Relaxed surfaces of CaRh2Ga2 (Fddd)

Miller indices refer to the conventional cell with roughly a = 5.6 Å, b = 10.4 Å, c = 13.6 Å. A slab's termination, or an adsorbate's site, needn't be the most stable one. Unless it was free, the lattice is the bulk crystal's, which may come from another functional.

A (111) slab with Ca2 beyond the crystal's formula (Ca8Ga12Rh12), relaxed in r2SCAN:
32
Lattice="5.8705 0 0 1.263 7.1903 0 0 0 29.7911" pbc="T T F"
Ca 5.775 5.627 7.923
Ga 2.794 5.034 8.87
Ca 1.623 1.957 8.986
Rh 4.503 3.435 9.309
Ga 4.471 1.107 9.89
Rh 4.404 6.31 10.249
Rh 1.519 6.538 10.266
Ga 6.082 4.574 10.801
Rh 6.07 2.23 11.429
Ga 1.861 0.456 11.783
Ca 3.158 3.993 12.054
Ca 4.79 0.002 13.171
Ga 6.066 3.468 13.506
Rh 1.876 1.72 13.819
Ga 3.105 6.656 14.635
Rh 1.883 4.606 14.853
Rh 4.806 4.919 14.938
Ga 3.584 2.869 15.156
Rh 3.551 0.614 15.973
Ga 6.494 6.057 16.285
Ca 0.637 2.333 16.62
Ca 3.532 5.532 17.737
Ga 3.565 1.878 18.008
Rh 5.227 0.104 18.362
Ga 6.478 4.951 18.99
Rh 5.17 2.987 19.526
Rh 2.285 3.215 19.542
Ga 0.956 1.228 19.901
Rh 2.187 6.09 20.482
Ca 3.803 0.377 20.805
Ga 3.895 4.49 20.921
Ca 0.914 3.897 21.869

A (111) slab with Ca6 beyond the crystal's formula (Ca14Ga16Rh16), relaxed in r2SCAN:
46
Lattice="7.3003 0 0 -2.0312 11.5639 0 0 0 32.0636" pbc="T T F"
Ca 1.376 7.783 10.132
Ca 5.475 1.117 11.332
Ca 4.823 6.815 11.285
Ga 3.409 9.698 12.179
Ga 4.412 3.933 12.36
Ca 1.181 4.491 12.355
Ca 0.102 10.437 12.431
Rh 2.123 7.705 12.598
Rh 3.111 1.983 12.779
Ga 0.809 1.593 13.359
Ga -0.15 7.445 13.379
Rh 4.898 8.328 13.624
Rh 5.924 2.539 13.717
Rh 5.76 5.433 13.695
Rh 4.617 11.198 13.654
Ga 3.544 6.309 14.1
Ga 4.506 0.58 14.229
Rh 1.239 5.957 14.793
Rh 2.201 0.203 14.881
Ga -0.22 4.016 15.21
Ga -1.316 9.826 15.171
Ca 3.434 3.342 15.52
Ca 2.461 9.115 15.466
Ca 6.089 6.856 16.544
Ca 7.062 1.083 16.598
Ga 3.538 0.372 16.892
Ga 2.442 6.181 16.854
Rh 0.021 9.995 17.182
Rh 0.984 4.241 17.271
Ga 5.017 9.617 17.834
Ga 5.979 3.888 17.963
Rh 3.599 7.659 18.347
Rh 4.624 1.869 18.44
Rh 3.762 4.765 18.369
Rh 2.875 10.563 18.41
Ga 2.372 2.753 18.685
Ga 1.413 8.604 18.704
Rh -0.889 8.214 19.284
Rh 0.1 2.493 19.465
Ca 0.089 11.325 19.633
Ca 1.042 5.706 19.709
Ga 5.111 6.264 19.703
Ga 6.114 0.499 19.885
Ca 4.048 9.081 20.732
Ca 4.7 3.382 20.778
Ca 0.847 2.415 21.932

A (111) slab with Ca4Ga2 beyond the crystal's formula (Ca12Ga18Rh16), relaxed in r2SCAN:
46
Lattice="5.8705 0 0 2.5259 14.3805 0 0 0 25.8493" pbc="T T F"
Ga 1.295 3.464 7.713
Ca 1.143 0.224 8.155
Ca 2.447 7.201 8.19
Ca 4.152 3.408 9.238
Ga 5.326 6.598 9.244
Ca 5.422 10.793 9.245
Ga 6.559 13.875 9.167
Rh 1.168 4.96 9.526
Rh 2.387 12.251 9.58
Ga 2.396 9.919 10.152
Ga 1.057 2.717 10.449
Rh 6.961 7.906 10.537
Rh 4.062 8.166 10.537
Rh 5.638 0.706 10.588
Rh 2.767 0.965 10.617
Ga 2.77 6.176 11.036
Ga 3.993 13.364 11.049
Rh 4.008 11.028 11.692
Rh 2.758 3.874 11.756
Ga 5.674 9.269 12.032
Ga 4.386 2.059 12.125
Ca 6.952 12.773 12.317
Ca 5.696 5.628 12.451
Ca 2.701 8.752 13.398
Ca 1.445 1.607 13.532
Ga 4.01 12.322 13.724
Ga 2.722 5.111 13.817
Rh 5.638 10.507 14.093
Rh 4.388 3.352 14.157
Ga 4.404 1.017 14.8
Ga 5.626 8.205 14.813
Rh 5.63 13.415 15.233
Rh 4.334 6.214 15.312
Rh 1.435 6.475 15.312
Rh 2.758 13.674 15.261
Ga 7.34 11.663 15.4
Ga 6.001 4.461 15.698
Rh 6.009 2.129 16.269
Rh 7.229 9.42 16.323
Ca 2.974 3.588 16.604
Ga 3.071 7.783 16.605
Ca 4.244 10.972 16.611
Ga 1.837 0.505 16.683
Ca 5.95 7.179 17.659
Ca 7.254 14.157 17.694
Ga 7.101 10.917 18.136

A (111) slab with Ca5Ga2 beyond the crystal's formula (Ca16Ga24Rh22), relaxed in r2SCAN:
62
Lattice="7.3003 0 0 -2.0312 11.5639 0 0 0 29.7911" pbc="T T F"
Ca 5.036 6.853 7.839
Ca 5.402 0.96 7.956
Ga 3.479 9.526 8.814
Ga 4.388 3.915 8.856
Ca 1.121 4.352 8.997
Ca 0.093 10.429 8.981
Rh 3.079 1.958 9.342
Ga 0.772 1.515 9.941
Ga 0.051 7.367 10
Rh 5.902 2.528 10.246
Rh 5.739 5.45 10.17
Rh 5.099 8.303 10.151
Rh 4.583 11.135 10.306
Ga 3.524 6.48 10.611
Ga 4.483 0.581 10.829
Rh 1.315 5.906 11.399
Rh 2.193 0.182 11.461
Ga -0.269 4.025 11.762
Ga -1.27 9.789 11.803
Ca 3.456 3.399 12.041
Ca 2.52 9.129 12.104
Ca 7.09 1.067 13.173
Ca -1.157 6.842 13.184
Ga 3.434 0.408 13.526
Ga 2.44 6.204 13.505
Rh 0.997 4.241 13.8
Rh -0.001 9.995 13.82
Ga 6.069 3.88 14.61
Ga 5.076 9.654 14.65
Rh 3.839 4.723 14.846
Rh 2.838 10.499 14.848
Rh 4.654 1.906 14.943
Rh 3.653 7.682 14.945
Ga 2.415 2.752 15.141
Ga 1.422 8.525 15.181
Rh 0.192 2.41 15.971
Rh -0.806 8.165 15.991
Ga 6.089 0.434 16.266
Ga 5.052 6.201 16.286
Ca 1.348 5.563 16.608
Ca 0.402 11.339 16.618
Ca 4.972 3.276 17.687
Ca 4.035 9.006 17.75
Ga 1.462 2.616 17.988
Ga 0.46 8.38 18.03
Rh 0.029 0.66 18.33
Rh -1.124 6.5 18.393
Ga 5.039 0.26 18.962
Ga 3.968 5.926 19.18
Rh 2.908 1.271 19.485
Rh 1.589 9.878 19.545
Rh 2.393 4.102 19.64
Rh 1.753 6.955 19.621
Ga 0.14 5.039 19.791
Ga -0.581 10.891 19.85
Rh 4.413 10.447 20.449
Ca 0.098 1.977 20.811
Ca -0.93 8.053 20.794
Ga 3.104 8.49 20.935
Ga 4.013 2.879 20.977
Ca 2.09 11.445 21.835
Ca 2.456 5.552 21.952

A (111) slab with Ca2Ga2 beyond the crystal's formula (Ca14Ga26Rh24), relaxed in r2SCAN:
64
Lattice="7.3003 0 0 -2.0312 11.5639 0 0 0 29.7911" pbc="T T F"
Ca 5.467 1.047 7.88
Ga 4.207 6.516 8.493
Ga 4.463 3.943 8.778
Ga 3.365 9.667 8.85
Ca 1.232 4.553 8.946
Ca 0.149 10.309 8.95
Rh 3.169 2.002 9.321
Rh 2.192 7.648 9.366
Ga 0.863 1.572 9.86
Ga -0.118 7.378 9.976
Rh 5.983 2.572 10.186
Rh 4.952 8.299 10.186
Rh 4.673 11.189 10.21
Rh 5.7 5.434 10.292
Ga 4.563 0.621 10.787
Ga 3.572 6.414 11.051
Rh 2.247 0.183 11.401
Rh 1.234 5.943 11.469
Ga -1.268 9.797 11.746
Ga -0.244 4.008 11.79
Ca 3.481 3.374 12.044
Ca 2.46 9.197 12.057
Ca -0.165 1.061 13.159
Ca -1.158 6.855 13.163
Ga 3.436 0.422 13.495
Ga 2.398 6.198 13.565
Rh 1.003 4.21 13.829
Rh -0.023 10.025 13.795
Ga 6.079 3.859 14.647
Ga 5.055 9.67 14.623
Rh 2.824 10.521 14.847
Rh 4.668 1.885 14.944
Rh 3.841 4.712 14.85
Rh 3.65 7.694 14.941
Ga 1.413 8.546 15.144
Ga 2.437 2.736 15.168
Rh 0.214 2.381 15.996
Rh -0.811 8.196 15.963
Ga 5.093 6.208 16.226
Ga 6.087 0.419 16.296
Ca 1.349 5.551 16.629
Ca 0.356 11.345 16.632
Ca 5.031 3.208 17.734
Ca 4.01 9.031 17.747
Ga 1.459 2.608 18.045
Ga 0.435 8.397 18.001
Rh -1.043 6.462 18.323
Rh -0.025 0.659 18.39
Ga 3.919 5.992 18.74
Ga 4.96 0.22 19.004
Rh 1.791 6.972 19.499
Rh 2.819 1.216 19.581
Rh 2.539 4.107 19.605
Rh 1.509 9.834 19.605
Ga 0.309 5.028 19.815
Ga -0.672 10.833 19.931
Rh 5.299 4.758 20.425
Rh 4.323 10.403 20.47
Ca 0.042 2.097 20.841
Ca -1.041 7.852 20.845
Ga 4.126 2.738 20.941
Ga 3.028 8.462 21.013
Ga 3.284 5.89 21.298
Ca 2.025 11.358 21.912

A (111) slab with Ca2Ga2 beyond the crystal's formula (Ca6Ga10Rh8), relaxed in r2SCAN:
24
Lattice="5.8705 0 0 1.263 7.1903 0 0 0 25.8493" pbc="T T F"
Ga 1.242 3.4 7.712
Ca 1.158 0.167 8.11
Ca 4.134 3.419 9.19
Ga 5.306 6.621 9.228
Rh 1.142 4.962 9.476
Ga 1.054 2.728 10.432
Rh 5.671 0.681 10.564
Rh 2.78 0.968 10.585
Ga 2.759 6.144 10.969
Rh 2.77 3.86 11.732
Ga 4.417 2.065 12.075
Ca 5.684 5.638 12.387
Ca 1.45 1.552 13.462
Ga 2.717 5.126 13.774
Rh 4.363 3.33 14.117
Ga 4.375 1.046 14.88
Rh 4.353 6.222 15.264
Rh 1.463 6.51 15.285
Ga 6.08 4.462 15.417
Rh 5.991 2.228 16.373
Ga 1.828 0.569 16.621
Ca 3 3.772 16.659
Ca 5.976 7.024 17.739
Ga 5.891 3.79 18.138
